Relaxed structures from a DFT study of the aqueous cleavage of the Si-Si bond of SiH2(OH)-SiH2PH2 (a cluster model of phosphorus-doped silicon) by water; 3 further explicit waters

They can include metastable forms and fragments. Learned potentials proposed many of the starting structures.

The reactants' complex (15 H, 5 O, 1 P and 2 Si atoms, singlet), relaxed in B3LYP-D4 in a continuum of water:
23
pbc="F F F"
O 0.58 0.348 1.822
Si 1.948 -0.448 1.318
Si 2.089 -0.532 -1.03
P 0.467 -1.909 -1.835
O -2.511 -0.604 -0.667
O -1.904 -0.805 2.006
O -0.018 2.641 0.656
O -1.812 1.964 -1.255
H 0.37 1.231 1.392
H 1.863 -1.816 1.886
H 3.169 0.209 1.864
H 3.451 -0.97 -1.444
H 1.84 0.817 -1.604
H 0.993 -2.042 -3.148
H 1.038 -3.108 -1.334
H -0.987 -0.439 2
H -2.329 -0.716 0.3
H 0.753 3.015 0.203
H -1.809 -1.719 2.312
H -0.669 2.427 -0.065
H -1.791 -1.098 -1.103
H -2.612 2.51 -1.23
H -2.117 1.042 -1.044

The products' complex (15 H, 5 O, 1 P and 2 Si atoms, singlet), relaxed in B3LYP-D4 in a continuum of water:
23
pbc="F F F"
O -0.426 -0.945 -1.609
Si -1.808 -0.097 -1.292
Si 0.66 2.57 0.891
P 1.646 0.703 1.724
O 1.887 0.302 -2.158
O 0.126 -2.873 0.328
O -1.912 0.407 0.265
O -1.427 -1.496 2.128
H 0.424 -0.456 -1.785
H -1.873 1.126 -2.121
H -2.905 -1.039 -1.613
H 0.386 2.509 -0.566
H 1.593 3.697 1.154
H 1.003 -0.206 0.849
H 2.815 0.834 0.922
H -0.238 -3.724 0.041
H -1.768 -0.257 0.991
H 2.414 0.361 -1.344
H -0.026 -2.26 -0.428
H -0.602 2.833 1.623
H 1.722 1.227 -2.402
H -0.854 -1.149 2.829
H -0.839 -2.067 1.574

An intermediate (15 H, 5 O, 1 P and 2 Si atoms, singlet), relaxed in B3LYP-D4 in a continuum of water:
23
pbc="F F F"
O 1.071 1.615 -0.158
Si 1.189 0.871 1.416
Si 0.674 -1.427 1.611
P 0.948 -2.337 -0.47
O -0.525 -0.803 -3.058
O -0.92 1.377 -1.719
O -0.499 1.481 1.668
O -2.545 0.872 0.16
H 1.89 1.492 -0.661
H 1.639 1.557 2.679
H 2.66 0.467 1.06
H 1.602 -2.118 2.557
H -0.711 -1.822 2.01
H 1.027 -3.71 -0.117
H 2.35 -2.131 -0.55
H -1.356 -1.222 -3.334
H -0.148 -1.408 -2.378
H -0.086 1.494 -1.113
H -0.781 0.531 -2.272
H -0.74 1.406 2.603
H -1.683 1.181 -1.049
H -3.241 1.534 0.291
H -1.815 1.098 0.823

An intermediate (15 H, 5 O, 1 P and 2 Si atoms, singlet), relaxed in B3LYP-D4 in a continuum of water:
23
pbc="F F F"
O -0.561 1.872 -0.389
Si 0.736 1.88 -1.403
Si -2.729 -0.426 -0.998
P -1.204 -2.1 -0.484
O 1.58 0.446 -1.389
O 0.523 -1.137 1.987
O 2.743 -0.713 0.812
O -0.474 1.184 2.247
H -1.345 1.268 -0.66
H 1.682 2.884 -0.887
H 0.295 2.146 -2.79
H -3.47 -1.035 -2.176
H -3.722 -0.793 0.092
H -0.361 -2.043 -1.624
H -1.784 -3.361 -0.785
H 1.209 -0.315 -1.865
H 3.312 -0.082 1.28
H 1.454 -0.982 1.558
H -0.042 -1.573 1.265
H 0.098 1.786 2.749
H 2.427 -0.24 0.004
H -0.479 1.529 1.318
H 0.116 -0.192 2.139
